Relaxed structures from a DFT study of Ni substituting for Si at the metastable form of the coincidence interface of Si-terminated NiSi2(111) with N-terminated TiN(111)

They can include metastable forms and reference structures, such as a clean host or a free molecule. Learned potentials proposed many of the starting structures, and made any amorphous part.

A periodic cell (N48Ni37Si71Ti36), relaxed in r2SCAN with the first 45 atoms held:
192
Lattice="9.52 3.2978 0 -7.616 6.5957 0 -0.0978 -0.2688 24.8727" pbc="T T T"
Ti 0.23 1.734 19.207
Ti 2.212 3.739 19.192
Ti -0.53 4.455 19.18
Ti 3.134 1.023 19.334
Ti -2.58 2.3 19.33
Ti -3.425 4.989 19.309
Ti -6.394 5.539 19.324
Ti 4.136 5.991 19.331
Ti 1.374 6.605 19.339
Ti 7.956 2.834 19.395
Ti 5.018 3.283 19.395
Ti -1.523 7.114 19.366
N 4.733 1.567 20.428
N 1.815 2.122 20.371
N -0.968 2.896 20.363
N 6.617 3.94 20.432
N 1.079 4.915 20.362
N 0.097 7.712 20.428
N 0.018 0.171 20.532
N 3.673 4.339 20.528
N -1.768 5.422 20.497
N -3.869 3.402 20.581
N -4.79 5.954 20.581
N 2.978 7.175 20.591
Si -5.063 4.414 21.464
Si 0.92 1.249 21.676
Si -1.271 4.122 21.666
Si 2.285 4.577 21.665
Si 6.45 4.294 22.107
Si 0.495 7.688 22.103
Si -3.096 7.839 22.106
Ni -3.22 3.271 22.644
Ni -4.995 6.576 22.648
Ni 2.54 6.683 22.647
Ni 0.652 3.313 22.863
Ni 8.339 3.252 22.881
Ni 4.474 3.402 22.885
Ni -1.339 6.583 22.905
Si -1.232 2.18 23.397
Si 2.574 2.246 23.407
Si 0.606 5.511 23.41
Si 6.363 2.216 23.459
Si -3.17 5.428 23.485
Si 4.391 5.565 23.486
Si 2.633 8.836 23.491
Si -3.109 3.569 0.081
Si -4.944 6.854 0.084
Si 2.645 6.922 0.084
Si 0.739 3.587 0.205
Si 4.513 3.633 0.223
Si 8.41 3.585 0.22
Si -1.195 6.836 0.236
Ni 2.652 2.438 0.942
Ni -1.206 2.497 0.933
Ni 6.447 2.49 0.936
Ni 0.766 5.817 0.948
Ni -3.098 5.736 0.992
Ni 4.514 5.827 0.994
Ni 2.69 9.083 1
Si 0.723 1.397 1.706
Si -1.156 4.686 1.702
Si 2.632 4.664 1.698
Si 6.426 4.699 1.706
Si -3.07 7.954 1.715
Si 0.753 8 1.721
Si -4.978 4.684 1.792
Si -1.194 2.488 3.268
Si 2.636 2.46 3.274
Si 6.437 2.491 3.282
Si -3.101 5.761 3.304
Si 0.731 5.802 3.278
Si 4.518 5.803 3.305
Si 2.65 9.078 3.312
Ni 0.71 1.397 4.038
Ni -1.17 4.689 4.03
Ni 2.615 4.658 4.022
Ni 6.425 4.696 4.037
Ni -4.988 4.682 4.147
Ni -3.076 7.957 4.054
Ni 0.728 8.002 4.062
Si 0.713 3.582 4.847
Si 4.53 3.574 4.8
Si 8.327 3.607 4.847
Si -1.164 6.879 4.843
Si 2.614 6.856 4.848
Si -3.068 3.587 4.865
Si -5.008 6.895 4.863
Si 0.699 1.394 6.42
Si 2.609 4.647 6.389
Si -1.179 4.689 6.397
Si 6.419 4.7 6.397
Si -3.091 7.961 6.408
Si 0.728 7.994 6.423
Si -5.004 4.678 6.476
Ni 0.694 3.586 7.147
Ni 4.529 3.562 7.071
Ni 8.308 3.622 7.146
Ni 2.609 6.819 7.134
Ni -1.154 6.871 7.149
Ni -3.063 3.594 7.174
Ni -5.022 6.896 7.167
Si 6.416 2.491 7.939
Si 4.533 5.749 7.938
Si -3.094 5.811 7.929
Si 2.616 2.511 7.992
Si 0.723 5.755 8.039
Si 2.587 9.036 7.967
Si -1.195 2.498 8.103
Si 4.541 3.554 9.519
Si 0.6 3.628 9.578
Si 8.18 3.658 9.619
Si -3.162 3.829 9.632
Si 2.601 6.738 9.588
Si -1.199 6.893 9.574
Si -5.183 6.925 9.659
Ni -3.163 6.079 10.146
Ni 0.568 1.45 10.163
Ni 6.391 2.437 10.17
Ni 4.658 5.656 10.173
Ni 2.276 8.924 10.197
Ni 2.636 2.7 10.257
Ni 0.6 5.754 10.306
Ni -1.461 2.644 10.412
Ni -5.117 4.691 10.438
Si 4.525 1.571 11.242
Si 6.413 4.401 11.336
Si -1.475 4.985 11.281
Si 0.439 7.867 11.286
Si 2.252 3.86 12.186
Si -6.26 5.516 12.235
Si 4.24 6.15 12.239
Si 0.278 1.685 12.255
N 4.702 1.653 13.013
N -1.826 5.384 12.989
N 0.117 7.739 13.033
N 0.17 0.076 13.095
N 1.808 2.302 13.106
N 6.628 3.937 13.067
N 3.7 4.539 13.052
N 1.089 4.872 13.124
N 3.004 7.219 13.09
N -0.857 2.642 13.194
N -3.915 3.26 13.247
N -4.864 6.032 13.207
Ti -0.264 6.04 14.113
Ti -3.166 6.558 14.094
Ti 6.346 2.172 14.157
Ti -2.232 3.781 14.165
Ti -1.347 1.064 14.33
Ti 3.537 2.717 14.331
Ti 1.563 8.278 14.348
Ti 0.606 3.354 14.405
Ti 5.397 4.888 14.355
Ti 2.516 5.56 14.423
Ti 1.653 0.609 14.454
Ti -5.023 4.432 14.485
N -1.562 7.139 15.429
N 3.249 1.091 15.548
N -2.552 2.189 15.548
N 7.913 2.745 15.544
N 5.088 3.262 15.545
N -0.647 4.432 15.506
N -3.43 4.957 15.529
N 1.256 6.641 15.547
N 0.308 1.657 15.594
N 2.251 3.859 15.573
N -6.348 5.528 15.618
N 4.124 6.046 15.625
Ti -1.9 5.509 16.717
Ti 0.011 0.003 16.829
Ti 4.775 1.636 16.786
Ti 1.931 2.21 16.808
Ti -0.959 2.748 16.783
Ti -3.812 3.29 16.822
Ti 6.648 3.834 16.823
Ti 3.827 4.417 16.828
Ti 0.962 4.989 16.778
Ti -4.716 6.06 16.817
Ti 0.03 7.715 16.79
Ti 2.867 7.188 16.853
N 1.584 0.551 18.033
N -1.323 1.118 18.047
N 3.533 2.701 18.046
N 0.636 3.316 17.96
N -2.216 3.888 18.008
N 2.565 5.505 18.033
N -0.283 6.101 18.027
N 6.355 2.2 18.107
N -5.061 4.414 18.075
N 5.394 4.933 18.082
N -3.128 6.601 18.059
N 1.576 8.276 18.084

A periodic cell (N48Ni37Si71Ti36), relaxed in r2SCAN with the first 45 atoms held:
192
Lattice="9.52 3.2978 0 -7.616 6.5957 0 -0.0978 -0.2688 24.8727" pbc="T T T"
Ti 0.23 1.734 19.207
Ti 2.212 3.739 19.192
Ti -0.53 4.455 19.18
Ti 3.134 1.023 19.334
Ti -2.58 2.3 19.33
Ti -3.425 4.989 19.309
Ti -6.394 5.539 19.324
Ti 4.136 5.991 19.331
Ti 1.374 6.605 19.339
Ti 7.956 2.834 19.395
Ti 5.018 3.283 19.395
Ti -1.523 7.114 19.366
N 4.733 1.567 20.428
N 1.815 2.122 20.371
N -0.968 2.896 20.363
N 6.617 3.94 20.432
N 1.079 4.915 20.362
N 0.097 7.712 20.428
N 0.018 0.171 20.532
N 3.673 4.339 20.528
N -1.768 5.422 20.497
N -3.869 3.402 20.581
N -4.79 5.954 20.581
N 2.978 7.175 20.591
Si -5.063 4.414 21.464
Si 0.92 1.249 21.676
Si -1.271 4.122 21.666
Si 2.285 4.577 21.665
Si 6.45 4.294 22.107
Si 0.495 7.688 22.103
Si -3.096 7.839 22.106
Ni -3.22 3.271 22.644
Ni -4.995 6.576 22.648
Ni 2.54 6.683 22.647
Ni 0.652 3.313 22.863
Ni 8.339 3.252 22.881
Ni 4.474 3.402 22.885
Ni -1.339 6.583 22.905
Si -1.232 2.18 23.397
Si 2.574 2.246 23.407
Si 0.606 5.511 23.41
Si 6.363 2.216 23.459
Si -3.17 5.428 23.485
Si 4.391 5.565 23.486
Si 2.633 8.836 23.491
Si -3.102 3.575 0.081
Si -4.94 6.858 0.084
Si 2.656 6.927 0.081
Si 0.753 3.593 0.205
Si 4.522 3.635 0.222
Si 8.412 3.593 0.216
Si -1.184 6.836 0.233
Ni 2.662 2.441 0.945
Ni -1.196 2.506 0.925
Ni 6.457 2.485 0.928
Ni 0.783 5.825 0.943
Ni -3.09 5.745 0.989
Ni 4.526 5.831 0.99
Ni 2.687 9.091 0.991
Si 0.732 1.404 1.704
Si -1.141 4.696 1.69
Si 2.644 4.669 1.7
Si 6.44 4.696 1.689
Si -3.059 7.962 1.722
Si 0.761 8.005 1.728
Si -4.976 4.695 1.774
Si -1.173 2.503 3.257
Si 2.656 2.471 3.279
Si 6.456 2.488 3.274
Si -3.086 5.78 3.299
Si 0.759 5.815 3.275
Si 4.538 5.812 3.299
Si 2.653 9.096 3.302
Ni 0.724 1.412 4.034
Ni -1.143 4.712 4.005
Ni 2.64 4.666 4.027
Ni 6.45 4.684 4.002
Ni -4.989 4.705 4.11
Ni -3.053 7.973 4.067
Ni 0.744 8.012 4.081
Si -3.053 3.592 4.78
Si 0.729 3.599 4.848
Si 4.559 3.591 4.813
Si 2.637 6.868 4.849
Si 8.348 3.622 4.861
Si -4.991 6.911 4.86
Si -1.15 6.887 4.863
Si 0.712 1.427 6.42
Si -4.994 4.716 6.437
Si -1.161 4.708 6.375
Si 2.635 4.676 6.395
Si 6.454 4.7 6.361
Si -3.051 7.981 6.427
Si 0.743 8.01 6.44
Ni -3.065 3.597 6.999
Ni 0.701 3.606 7.15
Ni 4.564 3.604 7.09
Ni 2.634 6.84 7.136
Ni 8.339 3.652 7.178
Ni -4.982 6.937 7.158
Ni -1.141 6.885 7.187
Si 6.454 2.514 7.949
Si 2.628 9.069 7.924
Si 2.649 2.574 7.962
Si -3.073 5.748 7.966
Si 0.729 5.761 8.034
Si 4.63 5.825 7.975
Si -1.276 2.567 8.172
Ni -2.946 3.889 9.404
Si 4.641 3.605 9.531
Si 2.606 6.675 9.543
Si 0.6 3.592 9.562
Si 8.337 3.577 9.641
Si -1.155 6.897 9.623
Si -5.037 7.137 9.556
Ni 0.678 1.399 10.2
Ni 6.48 2.467 10.178
Ni 2.687 2.824 10.227
Ni 4.651 5.717 10.224
Ni -3.175 6.164 10.205
Ni 2.604 8.859 10.153
Ni 0.63 5.716 10.313
Si -4.828 4.659 10.404
Ni -1.346 2.536 10.515
Si 4.558 1.637 11.231
Si -1.552 4.89 11.217
Si 6.472 4.454 11.342
Si 0.523 7.86 11.259
Si 2.251 3.848 12.198
Si 0.265 1.685 12.269
Si -6.282 5.547 12.28
Si 4.227 6.088 12.294
N -1.836 5.363 12.949
N 4.702 1.664 13.006
N 0.143 7.742 13.007
N 0.156 0.079 13.111
N 1.801 2.3 13.109
N 6.632 3.94 13.075
N 3.696 4.52 13.086
N 1.09 4.872 13.117
N 3.011 7.219 13.078
N -0.865 2.645 13.208
N -4.871 6.037 13.213
N -3.922 3.251 13.267
Ti 6.354 2.169 14.142
Ti -0.277 6.039 14.069
Ti -3.161 6.561 14.086
Ti -2.236 3.787 14.164
Ti -1.35 1.064 14.345
Ti 3.54 2.715 14.339
Ti 0.602 3.358 14.412
Ti 5.409 4.879 14.379
Ti 2.508 5.559 14.437
Ti 1.555 8.267 14.361
Ti 1.651 0.616 14.472
Ti -5.027 4.433 14.489
N -1.563 7.136 15.413
N 7.909 2.744 15.548
N -0.651 4.436 15.5
N -3.433 4.958 15.528
N 1.247 6.637 15.547
N 3.251 1.089 15.551
N 0.306 1.659 15.599
N -2.552 2.19 15.559
N 5.089 3.258 15.55
N 2.248 3.858 15.577
N -6.351 5.527 15.623
N 4.121 6.046 15.632
Ti -1.899 5.511 16.71
Ti 0.009 0.003 16.833
Ti 4.773 1.635 16.784
Ti 1.93 2.212 16.811
Ti -0.963 2.746 16.787
Ti -3.813 3.289 16.826
Ti 6.646 3.831 16.834
Ti 3.82 4.417 16.834
Ti 0.958 4.993 16.778
Ti -4.717 6.061 16.818
Ti 0.026 7.712 16.787
Ti 2.867 7.192 16.858
N 1.583 0.551 18.035
N 3.533 2.7 18.048
N 0.635 3.317 17.961
N -2.217 3.891 18.008
N 2.563 5.506 18.035
N -0.286 6.101 18.028
N -1.324 1.118 18.05
N 6.354 2.198 18.109
N -5.062 4.415 18.078
N 5.393 4.933 18.085
N -3.128 6.599 18.059
N 1.573 8.276 18.085

A periodic cell (N48Ni37Si71Ti36), relaxed in r2SCAN with the first 45 atoms held:
192
Lattice="9.52 3.2978 0 -7.616 6.5957 0 -0.0978 -0.2688 24.8727" pbc="T T T"
Ti 0.23 1.734 19.207
Ti 2.212 3.739 19.192
Ti -0.53 4.455 19.18
Ti 3.134 1.023 19.334
Ti -2.58 2.3 19.33
Ti -3.425 4.989 19.309
Ti -6.394 5.539 19.324
Ti 4.136 5.991 19.331
Ti 1.374 6.605 19.339
Ti 7.956 2.834 19.395
Ti 5.018 3.283 19.395
Ti -1.523 7.114 19.366
N 4.733 1.567 20.428
N 1.815 2.122 20.371
N -0.968 2.896 20.363
N 6.617 3.94 20.432
N 1.079 4.915 20.362
N 0.097 7.712 20.428
N 0.018 0.171 20.532
N 3.673 4.339 20.528
N -1.768 5.422 20.497
N -3.869 3.402 20.581
N -4.79 5.954 20.581
N 2.978 7.175 20.591
Si -5.063 4.414 21.464
Si 0.92 1.249 21.676
Si -1.271 4.122 21.666
Si 2.285 4.577 21.665
Si 6.45 4.294 22.107
Si 0.495 7.688 22.103
Si -3.096 7.839 22.106
Ni -3.22 3.271 22.644
Ni -4.995 6.576 22.648
Ni 2.54 6.683 22.647
Ni 0.652 3.313 22.863
Ni 8.339 3.252 22.881
Ni 4.474 3.402 22.885
Ni -1.339 6.583 22.905
Si -1.232 2.18 23.397
Si 2.574 2.246 23.407
Si 0.606 5.511 23.41
Si 6.363 2.216 23.459
Si -3.17 5.428 23.485
Si 4.391 5.565 23.486
Si 2.633 8.836 23.491
Si -3.1 3.568 0.081
Si -4.936 6.855 0.083
Si 2.657 6.923 0.085
Si 0.749 3.586 0.205
Si 4.523 3.632 0.223
Si 8.421 3.585 0.22
Si -1.187 6.832 0.238
Ni 2.662 2.439 0.94
Ni -1.195 2.495 0.93
Ni 6.46 2.489 0.93
Ni 0.779 5.816 0.943
Ni -3.092 5.733 0.998
Ni 4.528 5.825 0.994
Ni 2.703 9.084 1
Si 0.736 1.398 1.709
Si -1.143 4.683 1.7
Si 2.644 4.665 1.702
Si 6.44 4.697 1.71
Si -3.058 7.956 1.713
Si 0.768 7.999 1.721
Si -4.97 4.678 1.805
Si -1.173 2.489 3.266
Si 2.654 2.466 3.272
Si 6.459 2.491 3.278
Si -3.088 5.759 3.311
Si 0.757 5.801 3.275
Si 4.542 5.8 3.308
Si 2.673 9.079 3.314
Ni 0.731 1.403 4.046
Ni -1.148 4.691 4.021
Ni 2.641 4.659 4.028
Ni 6.453 4.691 4.043
Ni -3.055 7.967 4.045
Ni 0.753 8.001 4.056
Ni -4.978 4.671 4.165
Si 4.555 3.578 4.815
Si -1.141 6.884 4.837
Si -3.04 3.584 4.865
Si 0.736 3.593 4.859
Si 8.353 3.598 4.856
Si -4.975 6.895 4.857
Si 2.625 6.851 4.881
Si 0.732 1.402 6.418
Si -1.142 4.696 6.387
Si 2.628 4.656 6.397
Si 6.466 4.685 6.407
Si -3.044 7.978 6.394
Si 0.757 7.987 6.419
Si -4.972 4.676 6.496
Ni 4.575 3.575 7.094
Ni -1.129 6.885 7.107
Ni -3.02 3.597 7.169
Ni 0.72 3.602 7.171
Ni 8.349 3.608 7.164
Ni 2.607 6.803 7.183
Ni -4.968 6.91 7.153
Si 4.573 5.753 7.936
Si 2.632 9.044 7.933
Si 6.456 2.432 7.988
Si 2.675 2.541 7.962
Si -2.984 5.838 7.956
Si -1.142 2.473 8.088
Si 0.623 5.781 8.234
Si 0.712 3.503 9.542
Si -2.979 3.7 9.544
Si -5.055 7.039 9.528
Si 4.622 3.601 9.558
Si 8.304 3.603 9.632
Si 2.594 6.609 9.583
Ni -1.109 6.796 9.677
Ni 0.684 1.323 10.221
Ni 6.473 2.514 10.197
Ni 2.736 2.673 10.227
Ni 4.704 5.757 10.187
Ni -3.262 5.922 10.153
Ni 2.464 8.8 10.163
Ni -1.293 2.605 10.428
Si -4.995 4.672 10.511
Ni 0.791 5.505 10.544
Si 0.407 7.756 11.234
Si -2.967 8.081 11.179
Si 6.502 4.466 11.327
Si -1.45 5.073 11.268
Si 2.253 3.856 12.157
Si 0.259 1.692 12.27
Si -6.312 5.55 12.296
Si 4.223 6.105 12.287
N 4.717 1.626 12.967
N 3.694 4.528 13.047
N -1.832 5.386 12.983
N 0.129 7.729 13.005
N 0.142 0.083 13.122
N 1.802 2.311 13.087
N 6.635 3.951 13.058
N 1.082 4.888 13.08
N 2.997 7.215 13.095
N -0.865 2.652 13.215
N -4.887 6.043 13.222
N -3.923 3.258 13.257
Ti 6.347 2.167 14.121
Ti -0.273 6.045 14.108
Ti -3.172 6.567 14.095
Ti -2.238 3.791 14.168
Ti -1.354 1.066 14.341
Ti 3.545 2.709 14.306
Ti 0.607 3.367 14.399
Ti 5.405 4.879 14.367
Ti 2.506 5.56 14.425
Ti 1.544 8.268 14.362
Ti 1.646 0.62 14.474
Ti -5.031 4.437 14.489
N -1.565 7.142 15.421
N 3.249 1.094 15.544
N 7.906 2.745 15.546
N 5.088 3.258 15.537
N -0.65 4.434 15.504
N -3.435 4.957 15.53
N 1.249 6.638 15.549
N 0.304 1.665 15.596
N -2.556 2.192 15.554
N 2.252 3.857 15.563
N -6.356 5.53 15.623
N 4.119 6.046 15.627
Ti -1.902 5.51 16.716
Ti 0.01 0.007 16.834
Ti 4.772 1.639 16.776
Ti 1.933 2.216 16.802
Ti -0.961 2.748 16.783
Ti -3.815 3.289 16.824
Ti 6.645 3.833 16.826
Ti 3.819 4.415 16.824
Ti 0.959 4.992 16.776
Ti -4.717 6.061 16.818
Ti 0.026 7.715 16.791
Ti 2.864 7.19 16.855
N 1.583 0.554 18.034
N -1.325 1.12 18.048
N 3.533 2.701 18.044
N 0.636 3.317 17.96
N -2.219 3.89 18.008
N 2.564 5.504 18.032
N -0.285 6.101 18.027
N 6.353 2.2 18.108
N -5.064 4.415 18.077
N 5.391 4.932 18.082
N -3.128 6.602 18.058
N 1.573 8.277 18.085

A periodic cell (N48Ni37Si71Ti36), relaxed in r2SCAN with the first 45 atoms held:
192
Lattice="9.52 3.2978 0 -7.616 6.5957 0 -0.0978 -0.2688 24.8727" pbc="T T T"
Ti 0.23 1.734 19.207
Ti 2.212 3.739 19.192
Ti -0.53 4.455 19.18
Ti 3.134 1.023 19.334
Ti -2.58 2.3 19.33
Ti -3.425 4.989 19.309
Ti -6.394 5.539 19.324
Ti 4.136 5.991 19.331
Ti 1.374 6.605 19.339
Ti 7.956 2.834 19.395
Ti 5.018 3.283 19.395
Ti -1.523 7.114 19.366
N 4.733 1.567 20.428
N 1.815 2.122 20.371
N -0.968 2.896 20.363
N 6.617 3.94 20.432
N 1.079 4.915 20.362
N 0.097 7.712 20.428
N 0.018 0.171 20.532
N 3.673 4.339 20.528
N -1.768 5.422 20.497
N -3.869 3.402 20.581
N -4.79 5.954 20.581
N 2.978 7.175 20.591
Si -5.063 4.414 21.464
Si 0.92 1.249 21.676
Si -1.271 4.122 21.666
Si 2.285 4.577 21.665
Si 6.45 4.294 22.107
Si 0.495 7.688 22.103
Si -3.096 7.839 22.106
Ni -3.22 3.271 22.644
Ni -4.995 6.576 22.648
Ni 2.54 6.683 22.647
Ni 0.652 3.313 22.863
Ni 8.339 3.252 22.881
Ni 4.474 3.402 22.885
Ni -1.339 6.583 22.905
Si -1.232 2.18 23.397
Si 2.574 2.246 23.407
Si 0.606 5.511 23.41
Si 6.363 2.216 23.459
Si -3.17 5.428 23.485
Si 4.391 5.565 23.486
Si 2.633 8.836 23.491
Si -3.101 3.58 0.082
Si -4.933 6.864 0.084
Si 2.656 6.929 0.083
Si 0.755 3.595 0.205
Si 4.529 3.647 0.222
Si 8.425 3.595 0.221
Si -1.184 6.844 0.237
Ni -1.194 2.511 0.923
Ni 2.674 2.453 0.937
Ni 6.462 2.501 0.931
Ni 0.779 5.822 0.942
Ni -3.086 5.749 1.001
Ni 4.526 5.839 0.997
Ni 2.707 9.089 1.002
Si 0.742 1.412 1.69
Si -1.142 4.697 1.705
Si 2.646 4.678 1.707
Si 6.441 4.712 1.706
Si -3.053 7.969 1.722
Si 0.768 8.006 1.715
Si -4.96 4.693 1.811
Si -1.17 2.514 3.258
Si 2.669 2.486 3.269
Si 6.462 2.511 3.278
Si -3.08 5.784 3.316
Si 0.753 5.815 3.274
Si 4.54 5.821 3.311
Si 2.682 9.092 3.315
Ni 0.74 1.423 4.003
Ni -1.147 4.713 4.034
Ni 2.634 4.679 4.042
Ni 6.454 4.718 4.031
Ni 0.752 8.012 4.046
Ni -3.045 7.989 4.067
Ni -4.956 4.694 4.178
Si 4.564 3.608 4.82
Si 8.363 3.623 4.813
Si -3.03 3.598 4.893
Si 0.729 3.595 4.858
Si -4.983 6.926 4.856
Si -1.137 6.903 4.853
Si 2.632 6.884 4.866
Si 0.73 1.431 6.374
Si -1.145 4.715 6.401
Si 2.629 4.678 6.403
Si 6.475 4.72 6.396
Si -3.039 8.015 6.424
Si 0.752 8.009 6.406
Si -4.968 4.703 6.506
Ni 4.571 3.617 7.103
Ni 8.371 3.617 7.066
Ni -4.991 6.944 7.147
Ni -2.984 3.596 7.217
Ni 0.703 3.601 7.172
Ni -1.126 6.911 7.163
Ni 2.625 6.852 7.161
Si -3.065 5.84 7.897
Si 4.572 5.79 7.929
Si 2.665 2.576 7.978
Si 6.512 2.578 7.998
Si 0.715 5.777 8.033
Si 2.576 9.121 7.981
Si -1.122 2.382 8.301
Ni 8.092 3.757 9.537
Si -5.112 7.1 9.539
Si -2.979 3.713 9.595
Si 0.678 3.655 9.574
Si 4.549 3.661 9.574
Si 2.533 6.72 9.563
Si -1.254 6.917 9.57
Ni 0.566 1.45 10.108
Ni -3.234 6.007 10.113
Ni 6.31 2.422 10.21
Ni 2.658 2.73 10.249
Ni 4.641 5.842 10.168
Ni 2.477 8.897 10.209
Ni 0.529 5.783 10.309
Si -4.996 4.75 10.505
Ni -1.325 2.801 10.792
Si 4.488 1.555 11.239
Si 0.46 7.952 11.244
Si 6.561 4.392 11.291
Si -1.531 5.064 11.321
Si 0.346 1.627 12.228
Si 2.253 3.843 12.185
Si -6.281 5.514 12.333
Si 4.218 6.091 12.286
N 4.685 1.633 13.014
N 6.634 3.94 13.043
N -1.848 5.417 13.021
N 0.136 7.75 13.003
N 0.169 0.066 13.114
N 1.815 2.285 13.099
N -0.862 2.633 13.061
N 3.7 4.516 13.057
N 1.091 4.869 13.104
N 3 7.2 13.106
N -3.928 3.25 13.255
N -4.87 6.031 13.251
Ti 6.355 2.178 14.132
Ti -0.263 6.052 14.112
Ti -3.166 6.567 14.123
Ti -2.233 3.776 14.152
Ti -1.34 1.067 14.309
Ti 3.54 2.712 14.332
Ti 0.589 3.351 14.372
Ti 5.411 4.875 14.359
Ti 2.507 5.547 14.433
Ti 1.544 8.264 14.367
Ti 1.652 0.609 14.493
Ti -5.019 4.421 14.503
N -1.561 7.141 15.429
N -2.549 2.189 15.54
N 7.907 2.748 15.539
N 5.09 3.257 15.542
N -0.651 4.427 15.489
N -3.43 4.95 15.537
N 1.248 6.635 15.548
N 3.248 1.09 15.562
N 0.297 1.663 15.58
N 2.24 3.85 15.564
N -6.353 5.523 15.63
N 4.123 6.036 15.63
Ti -1.899 5.501 16.716
Ti 0.002 0.007 16.828
Ti 4.773 1.634 16.788
Ti 1.925 2.214 16.804
Ti -0.96 2.746 16.773
Ti -3.812 3.284 16.826
Ti 6.648 3.834 16.819
Ti 3.823 4.413 16.829
Ti 0.955 4.985 16.77
Ti -4.718 6.056 16.831
Ti 0.025 7.714 16.789
Ti 2.861 7.186 16.856
N 1.58 0.551 18.035
N -1.325 1.121 18.046
N 3.53 2.699 18.047
N 0.631 3.316 17.959
N -2.216 3.886 18.007
N 2.562 5.501 18.032
N -0.283 6.101 18.026
N 6.356 2.201 18.107
N -5.062 4.41 18.078
N 5.392 4.929 18.083
N -3.126 6.598 18.063
N 1.573 8.277 18.085
